Relaxed structures from a DFT study of a Si dangling bond (backed by three Si, a model of the Pb1 centre) near the interface of Si4O5N2 on Si(001)

They can include metastable forms and reference structures, such as a clean host or a free molecule. Learned potentials proposed many of the starting structures, and made any amorphous part.

A reaction's end (H8N22O54Si154), relaxed in r2SCAN:
238
Lattice="11.5491 0 0 0 11.5491 0 -0.5436 -0.5228 28.8671" pbc="T T T"
O 10.904 7.336 0.131
O 3.292 11.365 0.327
O 0.346 11.51 0.41
Si 10.254 11.469 0.53
Si 9.292 3.858 0.568
O 5.157 6.026 0.59
Si 4.572 7.535 0.648
Si 4.936 11.261 0.619
Si 2.203 3.554 0.667
Si 5.2 3.286 0.827
Si 2.279 7.546 1.042
Si 9.468 7.47 0.994
Si 1.837 11.389 1.146
Si 9.523 1.82 1.833
O 5.576 8.087 1.807
Si 5.479 5.239 2.036
Si 9.538 9.597 1.963
Si 5.481 1.461 2.139
Si 1.803 5.502 2.058
Si 9.388 5.537 2.22
Si 1.85 1.846 2.27
Si 1.8 9.421 2.348
Si 5.526 9.671 2.276
Si 7.566 1.736 3.282
Si 11.343 1.867 3.414
Si 7.397 5.614 3.413
Si 11.402 5.557 3.438
Si 7.604 9.661 3.392
Si 3.664 5.553 3.521
Si 11.331 9.458 3.507
Si 3.709 1.733 3.652
Si 3.672 9.562 3.719
Si 7.492 3.664 4.744
Si 7.493 7.617 4.705
Si 7.576 -0.061 4.825
Si 11.352 7.503 4.812
Si 11.358 11.451 4.78
Si 3.711 3.689 4.938
Si 11.371 3.703 4.87
Si 3.694 7.516 4.872
Si 3.638 11.438 5.047
Si 9.403 7.537 6.137
Si 9.474 -0.105 6.194
Si 1.744 3.685 6.241
Si 5.649 3.68 6.235
Si 9.409 3.704 6.173
Si 1.732 7.536 6.186
Si 5.636 7.561 6.185
Si 5.652 11.424 6.225
Si 1.664 -0.113 6.251
Si 9.415 5.635 7.545
Si 1.706 9.477 7.535
Si 9.442 9.481 7.512
Si 1.722 1.781 7.613
Si 5.625 1.765 7.598
Si 9.451 1.793 7.575
Si 1.742 5.631 7.58
Si 5.646 5.636 7.561
Si 5.616 9.483 7.557
Si 3.678 1.755 8.924
Si 7.535 1.757 8.949
Si 3.694 5.637 8.92
Si 11.351 5.635 8.929
Si 3.645 9.498 8.873
Si 7.537 9.491 8.914
Si 11.355 9.486 8.906
Si 11.363 1.78 8.96
Si 7.532 5.636 8.956
Si -0.176 -0.16 10.314
Si 3.658 -0.167 10.286
Si 7.524 -0.16 10.325
Si -0.176 3.698 10.296
Si 3.683 3.679 10.263
Si 7.52 3.683 10.278
Si -0.175 7.589 10.276
Si 3.658 7.599 10.258
Si 7.532 7.586 10.287
Si 9.435 3.645 11.619
Si 1.77 3.66 11.638
Si 5.596 3.687 11.631
Si 9.463 7.608 11.634
Si 5.581 7.663 11.613
Si 1.763 -0.17 11.689
Si 5.563 -0.16 11.665
Si 9.456 -0.155 11.687
Si 1.746 7.562 11.659
Si 9.479 5.614 12.845
Si 5.536 5.697 12.85
Si 5.562 1.759 13.019
Si 1.754 5.588 12.965
Si 1.746 1.756 13.062
Si 9.443 1.762 13.059
Si 1.803 9.464 13.083
Si 5.614 9.525 13.115
Si 9.449 9.495 13.08
Si 7.514 5.775 14.046
Si -0.215 5.437 14.252
Si 3.693 5.673 14.312
Si -0.184 1.708 14.444
Si 7.479 1.724 14.384
Si 3.674 1.812 14.44
Si -0.152 9.42 14.403
Si 3.712 9.459 14.532
Si 7.555 9.625 14.519
Si 7.326 3.858 15.289
Si -0.125 7.362 15.529
Si 7.527 7.549 15.595
Si -0.184 -0.238 15.814
Si 3.736 -0.101 15.822
Si -0.264 3.611 15.839
Si 3.611 3.807 15.75
Si 3.733 7.473 15.877
Si 7.621 -0.015 16.062
Si 9.066 3.856 16.75
Si 5.622 4.442 16.805
Si 9.486 7.082 16.776
Si 1.683 6.876 16.931
Si 1.748 0.173 17.03
H 1.73 1.671 17.044
Si 5.778 6.796 16.952
Si 1.703 4.368 17.069
Si 5.581 -0.046 17.318
N 9.285 5.426 17.41
Si 9.681 -0.043 17.481
O 8.303 2.758 17.784
O 1.367 7.841 18.231
O 5.363 10.105 18.216
N 5.652 1.338 18.439
O 6.041 3.949 18.353
N 9.774 7.628 18.417
O 10.242 1.117 18.534
O 6.279 6.969 18.511
O 9.471 10.23 18.465
Si 6.902 2.595 18.614
O 1.985 3.702 18.553
Si 9.701 5.999 18.945
Si 1.845 -0.061 19.365
Si 9.385 8.93 19.424
O 11.134 5.431 19.451
N 3.561 -0.112 19.623
O 3.413 8.659 19.568
Si 4.428 9.93 19.559
Si 1.804 8.367 19.69
Si 4.542 1.312 19.802
Si 7.136 7.05 19.888
Si 10.867 1.319 20.038
N 1.046 1.48 19.956
Si 1.925 3.03 20.033
N 7.798 8.654 20.017
O 7.407 2.313 20.117
N 8.483 5.909 20.121
N 1.183 9.983 20.054
N 3.486 2.517 20.578
O 1.352 7.092 20.679
O 7.558 -0.311 20.807
Si 0.443 5.689 20.811
O 10.369 9.019 20.766
O 5.412 9.693 20.82
O 10.596 -0.012 20.906
O 10.149 2.498 20.899
H 6.145 6.82 20.939
O 1.328 4.287 20.974
Si 7.017 9.734 21.073
Si 7.051 1.175 21.241
Si -0.106 10.19 21.179
N 5.371 1.15 21.355
Si 9.013 5.631 21.727
N 10.748 5.849 22.021
H 2.903 0.518 22.096
Si 3.882 1.607 22.083
O 8.621 4.146 22.233
Si 9.257 2.664 22.269
O 8.005 1.638 22.462
O 8.106 6.685 22.558
O 7.326 9.265 22.607
O 0.542 10.384 22.663
Si 7.242 7.81 23.319
O 5.656 7.416 23.364
O 10.182 2.443 23.566
O 3.949 2.048 23.653
H 1.306 4.804 23.719
Si 10.956 6.172 23.704
O 10.777 7.771 23.991
Si 1.012 10.889 24.157
H 7.055 4.393 24.315
N 0.858 5.489 24.315
O 3.233 8.064 24.311
O 2.518 -0.067 24.372
O 9.658 5.546 24.471
O 0.057 0.547 24.635
Si 4.715 7.499 24.678
Si 3.583 1.04 24.921
Si 10.493 1.666 24.946
N 7.848 7.745 24.922
N 0.877 9.465 25.095
N 7.104 4.947 25.159
Si 8.38 6.077 25.319
Si 10.892 8.749 25.287
O 4.921 0.276 25.423
O 4.596 6.014 25.359
O 9.794 9.924 25.426
Si 2.204 8.493 25.512
O 9.21 0.926 25.606
N 5.389 8.603 25.816
O 11.014 2.777 25.985
Si 1.347 5.559 25.972
Si 7.067 8.826 26.034
N 7.276 10.551 26.029
O 3.027 1.95 26.14
Si 5.728 5.139 26.16
O 1.824 7.086 26.23
Si 8.905 11.019 26.247
O 2.473 4.472 26.395
O 10.842 7.855 26.624
O 2.993 9.413 26.575
Si 5.936 -0.079 26.657
N 5.094 3.668 26.791
Si 3.399 3.288 27.017
N 0.001 5.247 27.01
N 8.846 6.12 26.951
Si 4.457 9.103 27.156
O 6.495 1.298 27.308
Si -0.389 3.607 27.356
O 6.273 6.039 27.409
Si 10.437 6.491 27.404
O 7.457 8.373 27.551
H 1.252 9.458 27.821
O 9.234 11.011 27.84
Si 6.08 2.755 27.927
Si 7.612 6.785 27.95
N 5.096 10.537 27.879
H 0.622 9.136 28.031
O 0.727 2.828 28.215
O 4.318 7.894 28.203
O 9.891 3.582 28.324
O 7.429 3.464 28.47
H 1.224 7.133 28.539
N 3.193 2.991 28.734

A reaction's end (H8N22O54Si154), relaxed in r2SCAN:
238
Lattice="11.5491 0 0 0 11.5491 0 -0.5436 -0.5228 28.8671" pbc="T T T"
O 10.904 7.337 0.131
O 3.293 11.365 0.327
O 0.347 11.509 0.409
Si 10.255 11.469 0.53
Si 9.292 3.858 0.568
O 5.158 6.026 0.59
Si 4.572 7.534 0.648
Si 4.936 11.261 0.619
Si 2.204 3.553 0.667
Si 5.2 3.286 0.827
Si 2.279 7.546 1.042
Si 9.468 7.47 0.994
Si 1.837 11.389 1.146
Si 9.523 1.82 1.833
O 5.575 8.087 1.807
Si 5.479 5.239 2.037
Si 9.538 9.597 1.963
Si 5.482 1.461 2.139
Si 1.804 5.501 2.058
Si 9.389 5.536 2.22
Si 1.85 1.846 2.27
Si 1.8 9.42 2.348
Si 5.526 9.671 2.276
Si 7.566 1.736 3.282
Si 11.343 1.867 3.414
Si 7.398 5.614 3.413
Si 11.402 5.557 3.439
Si 7.604 9.661 3.392
Si 3.664 5.552 3.521
Si 11.332 9.458 3.508
Si 3.709 1.733 3.653
Si 3.672 9.562 3.72
Si 7.492 3.664 4.744
Si 7.494 7.617 4.705
Si 7.577 -0.061 4.825
Si 11.353 7.503 4.812
Si 11.359 11.45 4.78
Si 3.711 3.689 4.938
Si 11.371 3.703 4.87
Si 3.695 7.516 4.872
Si 3.639 11.438 5.048
Si 9.404 7.536 6.137
Si 9.475 -0.105 6.194
Si 1.745 3.685 6.241
Si 5.65 3.68 6.235
Si 9.41 3.703 6.173
Si 1.733 7.536 6.187
Si 5.637 7.561 6.185
Si 5.652 11.424 6.225
Si 1.665 -0.113 6.251
Si 9.416 5.635 7.545
Si 1.706 9.476 7.535
Si 9.443 9.48 7.512
Si 1.723 1.78 7.614
Si 5.626 1.765 7.598
Si 9.452 1.793 7.575
Si 1.742 5.631 7.58
Si 5.647 5.636 7.562
Si 5.616 9.482 7.557
Si 3.678 1.755 8.924
Si 7.535 1.757 8.949
Si 3.694 5.637 8.92
Si 11.352 5.635 8.929
Si 3.646 9.497 8.873
Si 7.537 9.491 8.914
Si 11.356 9.486 8.906
Si 11.364 1.78 8.96
Si 7.533 5.636 8.956
Si -0.175 -0.16 10.314
Si 3.659 -0.167 10.286
Si 7.524 -0.16 10.325
Si -0.176 3.697 10.296
Si 3.683 3.679 10.263
Si 7.52 3.683 10.278
Si -0.175 7.589 10.276
Si 3.658 7.599 10.258
Si 7.532 7.586 10.287
Si 9.436 3.645 11.62
Si 1.77 3.66 11.638
Si 5.596 3.687 11.631
Si 9.463 7.608 11.634
Si 5.582 7.662 11.613
Si 1.763 -0.17 11.689
Si 5.564 -0.16 11.665
Si 9.456 -0.155 11.687
Si 1.746 7.562 11.659
Si 9.48 5.614 12.845
Si 5.537 5.697 12.85
Si 5.562 1.759 13.019
Si 1.755 5.588 12.965
Si 1.746 1.756 13.062
Si 9.443 1.761 13.059
Si 1.803 9.464 13.083
Si 5.614 9.525 13.115
Si 9.449 9.495 13.08
Si 7.515 5.775 14.046
Si -0.214 5.437 14.252
Si 3.694 5.673 14.312
Si -0.184 1.708 14.444
Si 7.479 1.724 14.384
Si 3.674 1.811 14.44
Si -0.151 9.42 14.403
Si 3.712 9.459 14.532
Si 7.555 9.625 14.519
Si 7.326 3.858 15.289
Si -0.125 7.362 15.529
Si 7.527 7.549 15.594
Si 3.612 3.807 15.75
Si -0.184 -0.238 15.814
Si 3.736 -0.101 15.822
Si -0.264 3.611 15.839
Si 3.733 7.472 15.877
Si 7.621 -0.016 16.061
Si 9.066 3.855 16.75
Si 5.622 4.442 16.805
Si 9.486 7.082 16.776
Si 1.683 6.877 16.931
Si 1.748 0.173 17.03
H 1.73 1.671 17.044
Si 5.779 6.795 16.952
Si 1.703 4.367 17.069
Si 5.581 -0.046 17.318
N 9.285 5.426 17.41
Si 9.681 -0.042 17.481
O 8.303 2.758 17.784
O 1.367 7.842 18.231
O 5.363 10.104 18.216
N 5.652 1.338 18.439
O 6.041 3.949 18.353
N 9.774 7.628 18.417
O 10.242 1.117 18.535
O 6.279 6.969 18.511
O 9.471 10.23 18.465
Si 6.902 2.595 18.614
O 1.986 3.702 18.553
Si 9.701 5.999 18.945
Si 1.846 -0.061 19.365
Si 9.386 8.93 19.424
O 11.134 5.431 19.451
N 3.561 -0.112 19.624
O 3.414 8.658 19.568
Si 4.428 9.93 19.559
Si 1.804 8.367 19.69
Si 4.542 1.312 19.802
Si 7.136 7.05 19.888
Si 10.868 1.319 20.039
N 1.046 1.48 19.956
Si 1.926 3.03 20.033
N 7.798 8.654 20.017
O 7.407 2.313 20.117
N 8.483 5.909 20.121
N 1.183 9.983 20.054
N 3.486 2.517 20.578
O 1.353 7.092 20.679
O 7.558 -0.311 20.807
Si 0.443 5.689 20.811
O 10.37 9.019 20.765
O 5.412 9.693 20.82
O 10.597 -0.012 20.907
O 10.149 2.498 20.899
H 6.145 6.82 20.939
O 1.328 4.287 20.974
Si 7.017 9.734 21.073
Si 7.052 1.175 21.241
Si -0.106 10.19 21.179
N 5.371 1.15 21.355
Si 9.013 5.631 21.727
N 10.748 5.849 22.021
H 2.902 0.517 22.096
Si 3.882 1.607 22.083
O 8.621 4.146 22.233
Si 9.257 2.664 22.269
O 8.005 1.638 22.462
O 8.107 6.685 22.558
O 7.326 9.265 22.607
O 0.543 10.383 22.663
Si 7.242 7.81 23.319
O 5.656 7.416 23.364
O 10.182 2.443 23.567
O 3.949 2.048 23.653
H 1.306 4.805 23.719
Si 10.956 6.173 23.704
O 10.776 7.771 23.99
Si 1.012 10.888 24.157
H 7.056 4.392 24.316
N 0.857 5.489 24.315
O 3.233 8.064 24.311
O 2.518 -0.067 24.372
O 9.658 5.546 24.471
O 0.057 0.546 24.634
Si 4.715 7.499 24.678
Si 3.583 1.041 24.921
Si 10.493 1.666 24.946
N 7.848 7.745 24.922
N 0.877 9.464 25.094
N 7.104 4.947 25.159
Si 8.381 6.077 25.319
Si 10.891 8.749 25.286
O 4.921 0.276 25.424
O 4.596 6.013 25.359
O 9.795 9.924 25.426
Si 2.204 8.493 25.512
O 9.21 0.926 25.607
N 5.389 8.603 25.816
O 11.016 2.777 25.985
Si 1.347 5.559 25.973
Si 7.067 8.826 26.034
N 7.276 10.551 26.029
O 3.027 1.95 26.14
Si 5.728 5.138 26.16
O 1.825 7.086 26.231
Si 8.905 11.019 26.247
O 2.474 4.472 26.395
O 10.842 7.854 26.623
O 2.993 9.413 26.575
Si 5.936 -0.079 26.657
N 5.094 3.668 26.791
Si 3.399 3.288 27.017
N 0.001 5.247 27.011
N 8.846 6.121 26.952
Si 4.457 9.103 27.156
O 6.496 1.298 27.309
Si -0.389 3.606 27.356
O 6.273 6.039 27.409
Si 10.437 6.491 27.404
O 7.458 8.373 27.551
H 1.254 9.453 27.823
O 9.233 11.011 27.841
Si 6.08 2.755 27.928
Si 7.612 6.785 27.95
N 5.096 10.537 27.879
H 0.62 9.138 28.032
O 0.727 2.828 28.216
O 4.319 7.894 28.204
O 9.891 3.581 28.323
O 7.429 3.464 28.47
H 1.223 7.135 28.54
N 3.193 2.991 28.734

A reaction's end (H8N22O54Si154), relaxed in HSE06:
238
Lattice="11.5491 0 0 0 11.5491 0 -0.5436 -0.5228 28.8671" pbc="T T T"
O 10.904 7.319 0.13
O 3.29 11.36 0.348
O 0.341 11.501 0.429
Si 9.293 3.845 0.572
O 5.158 6.033 0.611
Si 4.931 11.258 0.627
Si 10.252 11.465 0.551
Si 2.203 3.559 0.675
Si 4.573 7.539 0.673
Si 5.185 3.293 0.832
Si 9.472 7.463 0.99
Si 2.28 7.545 1.066
Si 1.833 11.384 1.158
O 5.573 8.089 1.832
Si 9.529 1.817 1.851
Si 9.542 9.588 1.974
Si 5.477 1.465 2.141
Si 5.473 5.241 2.051
Si 1.808 5.499 2.078
Si 9.39 5.531 2.221
Si 1.853 1.846 2.275
Si 5.525 9.673 2.291
Si 1.8 9.421 2.367
Si 7.564 1.735 3.287
Si 11.348 1.868 3.425
Si 7.4 5.609 3.421
Si 11.401 5.554 3.447
Si 7.607 9.658 3.4
Si 3.664 5.555 3.537
Si 11.331 9.456 3.521
Si 3.71 1.733 3.66
Si 3.673 9.565 3.733
Si 7.496 7.614 4.71
Si 7.578 -0.061 4.829
Si 7.493 3.66 4.75
Si 11.353 7.5 4.821
Si 11.36 11.451 4.787
Si 3.713 3.688 4.947
Si 11.372 3.703 4.879
Si 3.696 7.518 4.883
Si 3.64 11.442 5.058
Si 9.404 7.535 6.142
Si 9.476 -0.104 6.198
Si 1.746 3.685 6.247
Si 5.653 3.678 6.242
Si 9.41 3.702 6.178
Si 1.733 7.535 6.193
Si 5.639 7.56 6.191
Si 5.655 11.424 6.229
Si 1.664 -0.113 6.257
Si 9.416 5.634 7.548
Si 1.707 9.477 7.539
Si 9.443 9.481 7.514
Si 1.723 1.781 7.617
Si 5.628 1.764 7.603
Si 9.453 1.792 7.579
Si 1.744 5.631 7.585
Si 5.648 5.636 7.565
Si 5.619 9.483 7.56
Si 3.679 1.754 8.924
Si 3.697 5.638 8.922
Si 11.353 5.635 8.93
Si 3.648 9.498 8.873
Si 7.54 9.491 8.915
Si 11.357 9.488 8.906
Si 7.538 1.756 8.951
Si 11.365 1.78 8.963
Si 7.534 5.636 8.958
Si -0.173 -0.16 10.315
Si 3.66 -0.167 10.286
Si 7.527 -0.161 10.327
Si -0.174 3.698 10.295
Si 3.685 3.679 10.261
Si 7.523 3.683 10.276
Si -0.173 7.59 10.274
Si 3.659 7.601 10.257
Si 7.534 7.587 10.286
Si 9.438 3.646 11.616
Si 1.772 3.662 11.634
Si 5.599 3.685 11.627
Si 9.465 7.611 11.632
Si 5.583 7.665 11.609
Si 1.765 -0.169 11.688
Si 5.566 -0.161 11.664
Si 9.459 -0.154 11.686
Si 1.747 7.564 11.656
Si 9.485 5.616 12.838
Si 5.538 5.696 12.839
Si 5.565 1.76 13.014
Si 1.758 5.59 12.96
Si 1.748 1.759 13.057
Si 9.445 1.764 13.054
Si 1.804 9.464 13.081
Si 5.617 9.524 13.112
Si 9.451 9.497 13.079
Si 7.516 5.776 14.031
Si -0.211 5.441 14.245
Si 3.699 5.672 14.301
Si -0.181 1.714 14.437
Si 7.482 1.724 14.378
Si 3.676 1.813 14.432
Si -0.15 9.422 14.401
Si 3.714 9.457 14.526
Si 7.557 9.627 14.515
Si 7.331 3.862 15.276
Si -0.122 7.363 15.527
Si 7.532 7.543 15.579
Si 3.614 3.809 15.737
Si -0.184 -0.23 15.805
Si 3.734 -0.1 15.812
Si -0.263 3.619 15.829
Si 3.742 7.466 15.864
Si 7.619 -0.012 16.055
Si 9.066 3.86 16.742
Si 5.626 4.444 16.788
Si 9.485 7.075 16.767
Si 5.788 6.794 16.942
Si 1.694 6.871 16.917
Si 1.748 0.19 17.016
H 1.73 1.69 17.01
Si 1.707 4.369 17.055
Si 5.574 -0.038 17.312
N 9.29 5.426 17.41
Si 9.68 -0.037 17.473
O 8.295 2.756 17.762
O 1.395 7.832 18.222
O 5.357 10.117 18.209
O 6.038 3.945 18.332
N 5.644 1.345 18.425
N 9.76 7.633 18.402
O 9.469 10.23 18.445
O 10.239 1.113 18.534
O 1.983 3.707 18.54
O 6.294 6.973 18.497
Si 6.898 2.594 18.596
Si 9.698 6.01 18.943
Si 1.846 -0.051 19.351
Si 9.386 8.938 19.41
O 11.129 5.451 19.454
N 3.56 -0.101 19.611
O 3.421 8.669 19.567
Si 4.428 9.944 19.553
Si 1.815 8.37 19.678
Si 4.538 1.322 19.79
N 1.046 1.487 19.941
Si 7.143 7.065 19.879
Si 10.87 1.315 20.034
Si 1.923 3.039 20.02
N 7.802 8.668 20.011
N 1.192 9.987 20.035
O 7.405 2.307 20.095
N 8.486 5.927 20.122
N 3.48 2.521 20.568
O 1.358 7.102 20.671
O 10.381 9.025 20.74
O 7.555 -0.305 20.823
Si 0.445 5.704 20.807
O 5.414 9.708 20.809
O 10.615 -0.017 20.899
O 10.152 2.481 20.909
H 6.145 6.839 20.927
O 1.325 4.298 20.957
Si 7.015 9.74 21.072
Si 7.045 1.185 21.23
Si -0.092 10.187 21.165
N 5.366 1.165 21.336
Si 9.017 5.643 21.726
N 10.751 5.869 22.021
H 2.904 0.516 22.084
Si 3.878 1.609 22.07
O 8.641 4.152 22.219
Si 9.255 2.664 22.27
O 7.987 1.66 22.451
O 8.095 6.682 22.557
O 7.313 9.257 22.601
O 0.554 10.37 22.651
Si 7.23 7.806 23.316
O 5.645 7.416 23.367
O 3.954 2.039 23.642
O 10.157 2.432 23.58
H 1.3 4.812 23.712
Si 10.951 6.179 23.707
O 10.774 7.771 24.012
Si 1.011 10.882 24.146
H 7.057 4.387 24.326
N 0.847 5.484 24.315
O 3.232 8.056 24.321
O 2.507 -0.056 24.364
O 9.648 5.553 24.459
O 0.041 0.53 24.613
Si 4.714 7.496 24.687
Si 3.583 1.04 24.913
N 7.833 7.746 24.919
Si 10.487 1.65 24.951
N 0.88 9.462 25.094
N 7.105 4.948 25.164
Si 8.376 6.084 25.313
Si 10.896 8.746 25.306
O 4.909 0.263 25.424
O 4.606 6.013 25.367
Si 2.201 8.482 25.517
O 9.791 9.909 25.465
O 9.215 0.909 25.624
N 5.382 8.6 25.827
O 11.023 2.75 25.993
Si 1.339 5.548 25.969
Si 7.059 8.825 26.038
N 7.27 10.548 26.043
O 3.041 1.956 26.13
Si 5.735 5.139 26.168
O 1.818 7.073 26.227
Si 8.9 11.009 26.273
O 2.468 4.466 26.389
O 10.863 7.849 26.64
O 2.987 9.39 26.588
Si 5.921 -0.086 26.66
N 5.095 3.673 26.8
N 8.851 6.131 26.941
Si 3.4 3.291 27.015
N -0.006 5.233 27.005
Si 4.452 9.095 27.169
O 6.466 1.294 27.312
Si -0.397 3.594 27.357
O 6.284 6.032 27.418
Si 10.441 6.485 27.404
O 7.455 8.369 27.55
Si 6.068 2.751 27.936
Si 7.621 6.785 27.944
H 1.274 9.451 27.852
N 5.085 10.533 27.886
O 9.22 11.011 27.866
H 0.639 9.14 28.068
O 0.712 2.837 28.239
O 4.32 7.9 28.231
O 9.873 3.567 28.31
O 7.419 3.435 28.496
H 1.228 7.127 28.562
N 3.186 2.998 28.732

A reaction's end (H8N22O54Si154), relaxed in HSE06:
238
Lattice="11.5491 0 0 0 11.5491 0 -0.5436 -0.5228 28.8671" pbc="T T T"
O 10.905 7.319 0.131
O 3.291 11.36 0.348
O 0.341 11.5 0.428
Si 9.294 3.845 0.572
O 5.158 6.033 0.611
Si 4.932 11.257 0.627
Si 10.253 11.465 0.551
Si 2.204 3.559 0.675
Si 4.572 7.538 0.672
Si 5.186 3.293 0.832
Si 9.472 7.463 0.99
Si 2.28 7.544 1.066
Si 1.834 11.384 1.158
O 5.573 8.089 1.831
Si 9.529 1.817 1.851
Si 9.542 9.588 1.974
Si 5.477 1.465 2.141
Si 5.473 5.241 2.05
Si 1.809 5.499 2.077
Si 9.39 5.531 2.22
Si 1.853 1.846 2.275
Si 5.525 9.673 2.291
Si 1.8 9.42 2.366
Si 7.564 1.734 3.287
Si 11.348 1.867 3.425
Si 7.4 5.609 3.42
Si 11.401 5.554 3.446
Si 7.607 9.658 3.399
Si 3.664 5.554 3.537
Si 11.331 9.455 3.521
Si 3.71 1.733 3.66
Si 3.673 9.565 3.733
Si 7.494 3.66 4.75
Si 7.496 7.614 4.71
Si 7.578 -0.062 4.829
Si 11.353 7.499 4.82
Si 11.361 11.451 4.787
Si 3.713 3.688 4.947
Si 11.372 3.703 4.879
Si 3.696 7.518 4.882
Si 3.64 11.441 5.058
Si 9.404 7.534 6.142
Si 9.476 -0.104 6.198
Si 1.747 3.685 6.247
Si 5.653 3.678 6.241
Si 9.41 3.701 6.177
Si 1.733 7.535 6.193
Si 5.64 7.56 6.191
Si 5.656 11.423 6.229
Si 1.665 -0.113 6.257
Si 9.417 5.633 7.548
Si 1.707 9.477 7.539
Si 9.444 9.48 7.514
Si 1.724 1.78 7.617
Si 5.628 1.764 7.603
Si 9.453 1.792 7.579
Si 1.744 5.631 7.585
Si 5.648 5.635 7.565
Si 5.619 9.482 7.56
Si 3.68 1.754 8.924
Si 3.697 5.637 8.922
Si 11.353 5.635 8.93
Si 3.648 9.498 8.873
Si 7.54 9.491 8.915
Si 11.357 9.487 8.906
Si 7.538 1.756 8.951
Si 11.365 1.78 8.963
Si 7.534 5.636 8.958
Si -0.173 -0.161 10.315
Si 3.66 -0.167 10.286
Si 7.527 -0.161 10.327
Si -0.174 3.698 10.295
Si 3.685 3.679 10.261
Si 7.523 3.683 10.276
Si -0.173 7.59 10.274
Si 3.659 7.601 10.257
Si 7.534 7.587 10.286
Si 9.438 3.646 11.616
Si 1.772 3.661 11.634
Si 5.599 3.685 11.627
Si 9.466 7.611 11.632
Si 5.583 7.665 11.609
Si 1.765 -0.17 11.688
Si 5.566 -0.161 11.664
Si 9.459 -0.154 11.686
Si 1.747 7.564 11.656
Si 9.485 5.616 12.838
Si 5.538 5.696 12.839
Si 5.565 1.76 13.014
Si 1.758 5.59 12.96
Si 1.748 1.759 13.057
Si 9.445 1.764 13.054
Si 1.804 9.464 13.081
Si 5.617 9.524 13.112
Si 9.451 9.497 13.079
Si 7.516 5.776 14.031
Si -0.21 5.441 14.245
Si 3.699 5.672 14.301
Si -0.181 1.714 14.437
Si 7.482 1.724 14.378
Si 3.676 1.813 14.432
Si -0.15 9.422 14.401
Si 3.714 9.458 14.526
Si 7.557 9.627 14.515
Si 7.331 3.862 15.276
Si -0.122 7.363 15.527
Si 7.532 7.543 15.579
Si 3.615 3.809 15.737
Si -0.184 -0.23 15.805
Si 3.734 -0.1 15.812
Si -0.263 3.618 15.829
Si 3.742 7.466 15.864
Si 7.619 -0.011 16.055
Si 9.066 3.86 16.742
Si 5.626 4.444 16.788
Si 9.485 7.076 16.767
Si 5.788 6.794 16.942
Si 1.694 6.872 16.917
Si 1.748 0.191 17.017
H 1.73 1.69 17.01
Si 1.707 4.369 17.056
Si 5.574 -0.038 17.312
N 9.29 5.426 17.41
Si 9.68 -0.037 17.473
O 8.295 2.756 17.762
O 1.395 7.832 18.222
O 5.357 10.117 18.209
O 6.038 3.945 18.332
N 5.644 1.345 18.426
N 9.76 7.633 18.402
O 9.47 10.231 18.445
O 10.239 1.114 18.534
O 1.984 3.707 18.541
O 6.295 6.974 18.497
Si 6.898 2.595 18.596
Si 9.698 6.01 18.943
Si 1.847 -0.051 19.352
Si 9.386 8.938 19.41
O 11.129 5.451 19.454
N 3.56 -0.101 19.612
O 3.421 8.67 19.568
Si 4.428 9.944 19.553
Si 1.815 8.371 19.678
Si 4.538 1.322 19.79
N 1.046 1.487 19.941
Si 7.143 7.065 19.879
Si 10.871 1.316 20.034
Si 1.923 3.039 20.02
N 7.802 8.668 20.012
N 1.192 9.988 20.036
O 7.406 2.308 20.096
N 8.486 5.927 20.122
N 3.48 2.521 20.569
O 1.358 7.102 20.671
O 10.381 9.025 20.74
O 7.556 -0.305 20.824
Si 0.445 5.705 20.807
O 5.414 9.708 20.81
O 10.615 -0.016 20.899
O 10.152 2.481 20.909
H 6.145 6.839 20.927
O 1.326 4.299 20.957
Si 7.016 9.74 21.072
Si 7.046 1.185 21.23
Si -0.092 10.187 21.165
N 5.367 1.165 21.337
Si 9.018 5.643 21.726
N 10.752 5.87 22.021
H 2.905 0.515 22.084
Si 3.879 1.609 22.07
O 8.642 4.152 22.219
Si 9.255 2.664 22.27
O 7.987 1.661 22.452
O 8.096 6.682 22.557
O 7.313 9.257 22.601
O 0.554 10.37 22.651
Si 7.23 7.806 23.316
O 5.646 7.416 23.367
O 3.954 2.039 23.642
O 10.158 2.431 23.58
H 1.306 4.819 23.71
Si 10.952 6.179 23.707
O 10.773 7.771 24.012
Si 1.011 10.881 24.147
H 7.059 4.386 24.327
N 0.847 5.484 24.315
O 3.233 8.055 24.321
O 2.508 -0.057 24.364
O 9.648 5.553 24.459
O 0.041 0.53 24.614
Si 4.715 7.495 24.687
Si 3.584 1.04 24.913
N 7.834 7.746 24.919
Si 10.487 1.65 24.951
N 0.881 9.461 25.094
N 7.107 4.947 25.164
Si 8.377 6.084 25.313
Si 10.897 8.746 25.306
O 4.91 0.263 25.424
O 4.607 6.012 25.367
Si 2.202 8.482 25.517
O 9.792 9.909 25.465
O 9.215 0.909 25.624
N 5.383 8.599 25.827
O 11.023 2.75 25.993
Si 1.34 5.548 25.97
Si 7.06 8.825 26.038
N 7.27 10.548 26.043
O 3.041 1.956 26.13
Si 5.736 5.138 26.168
O 1.82 7.073 26.228
Si 8.9 11.009 26.273
O 2.469 4.466 26.39
O 10.864 7.85 26.64
O 2.988 9.39 26.587
Si 5.921 -0.086 26.66
N 5.096 3.672 26.8
N 8.852 6.132 26.941
Si 3.4 3.291 27.015
N -0.006 5.233 27.005
Si 4.453 9.094 27.169
O 6.466 1.294 27.312
Si -0.397 3.594 27.357
O 6.285 6.031 27.418
Si 10.442 6.485 27.404
O 7.456 8.369 27.55
Si 6.068 2.75 27.936
Si 7.622 6.785 27.944
H 1.278 9.447 27.854
N 5.085 10.532 27.886
O 9.22 11.01 27.867
H 0.639 9.141 28.066
O 0.712 2.837 28.239
O 4.32 7.899 28.23
O 9.874 3.567 28.31
O 7.419 3.434 28.496
H 1.227 7.127 28.562
N 3.186 2.998 28.732
